Relaxed crystal structures

Dy4TeSe5 (Fdd2), relaxed in r2SCAN+rVV10:
{"group": "Fdd2", "cell": {"a": 24.49, "b": 11.802, "c": 8.147}, "sites": [["Dy", "16b", 0.0853, 0, 0], ["Dy", "16b", 0.2528, 0.0083, -0.0036], ["Te", "8a", 0, 0, 0.2751], ["Se", "8a", 0, 0, 0.7601], ["Se", "16b", 0.3313, 0.0084, 0.255], ["Se", "16b", 0.3308, -0.0092, 0.7416]]}

Al3SbTe2Se (Pc), relaxed in r2SCAN+rVV10:
{"group": "Pc", "cell": {"a": 7.206, "b": 8.436, "c": 7.265, "beta": 108.26}, "sites": [["Al", "2a", 0.009, 0.3625, 0.991], ["Al", "2a", 0.4426, 0.8705, 0.492], ["Al", "2a", 0.4849, 0.3687, 0.4903], ["Sb", "2a", 0.6175, 0.3702, 0.8736], ["Te", "2a", 0.1003, 0.355, 0.3778], ["Te", "2a", 0.6201, 0.8899, 0.8728], ["Se", "2a", 0.1025, 0.871, 0.3705]]}

Al4Sb2Te2Se (Cc), relaxed in r2SCAN+rVV10:
{"group": "Cc", "cell": {"a": 7.293, "b": 21.168, "c": 7.326, "beta": 108.48}, "sites": [["Al", "4a", 0.0254, 0.142, 1.0006], ["Al", "4a", 0.015, 0.2477, 0.493], ["Al", "4a", 0.0002, 0.3526, -0.0034], ["Al", "4a", 0.9589, 0.4486, 0.4965], ["Sb", "4a", 0.1328, 0.2495, 0.874], ["Sb", "4a", 0.1372, 0.3537, 0.3786], ["Te", "4a", 0.1194, 0.1377, 0.3846], ["Te", "4a", 0.1339, 0.4555, 0.8767], ["Se", "4a", 0.1224, 0.05, 0.8782]]}

Al4Sb2Te2Se (Cmc21), relaxed in r2SCAN+rVV10:
{"group": "Cmc2_1", "cell": {"a": 20.924, "b": 7.389, "c": 7.005}, "sites": [["Al", "8b", 0.2, 0.3281, 0.386], ["Al", "8b", 0.41, 0.3369, 0.378], ["Sb", "8b", 0.1942, 0.3317, 0.007], ["Te", "8b", 0.4085, 0.3212, 0.9962], ["Se", "4a", 0, 0.312, -0.0005]]}

Al3SbTe2Se (Cmc21), relaxed in r2SCAN+rVV10:
{"group": "Cmc2_1", "cell": {"a": 8.243, "b": 14.678, "c": 6.918}, "sites": [["Al", "8b", 0.2264, 0.1657, 0.378], ["Al", "4a", 0, 0.4144, 0.3876], ["Sb", "4a", 0, 0.4137, 0.0028], ["Te", "8b", 0.2265, 0.1628, 0.9901], ["Se", "4a", 0, 0.9143, -0.0082]]}

Al3SbTe2Se (Pca21), relaxed in r2SCAN+rVV10:
{"group": "Pca2_1", "cell": {"a": 7.308, "b": 16.558, "c": 6.952}, "sites": [["Al", "4a", 0.5808, 0.0708, 0.3847], ["Al", "4a", 0.5864, 0.2967, 0.378], ["Al", "4a", 0.0777, 0.4357, 0.3869], ["Sb", "4a", 0.079, 0.4295, 0.0063], ["Te", "4a", 0.5714, 0.0664, 0.9988], ["Te", "4a", 0.5679, 0.2971, 0.9945], ["Se", "4a", 0.0692, 0.1847, 1.0034]]}

Al4Sb2Te2Se (Cc), relaxed in r2SCAN+rVV10:
{"group": "Cc", "cell": {"a": 21.025, "b": 7.288, "c": 8.148, "beta": 121.27}, "sites": [["Al", "4a", 0.273, 0.071, 0.375], ["Al", "4a", 0.4725, 0.1186, 0.393], ["Al", "4a", 0.6734, 0.0805, 0.3857], ["Al", "4a", 0.8847, 0.063, 0.3796], ["Sb", "4a", 0.4022, 0.0963, 0.0112], ["Sb", "4a", 0.8003, 0.087, -0.0008], ["Te", "4a", 0.185, 0.0693, 0.9891], ["Te", "4a", 0.5929, 0.0944, 1.0023], ["Se", "4a", 0.0008, 0.0829, 0.0124]]}

Al4Sb2Te2Se (Cm), relaxed in r2SCAN+rVV10:
{"group": "Cm", "cell": {"a": 7.323, "b": 21.259, "c": 7.287, "beta": 108.37}, "sites": [["Al", "2a", 0.495, 0, 0.008], ["Al", "4b", -0.0022, 0.1077, 0.0177], ["Al", "2a", 0.9937, 0, 0.5082], ["Al", "4b", 0.5006, 0.1025, 0.4935], ["Al", "4b", 0.9991, 0.1996, 0.4517], ["Sb", "2a", 0.8763, 0, 0.1269], ["Sb", "2a", 0.3742, 0, 0.6243], ["Sb", "4b", 0.8813, 0.1057, 0.6304], ["Te", "4b", 0.3833, 0.1093, 0.1114], ["Te", "4b", 0.3792, 0.2047, 0.6261], ["Se", "4b", 0.8801, 0.2002, 0.1152]]}
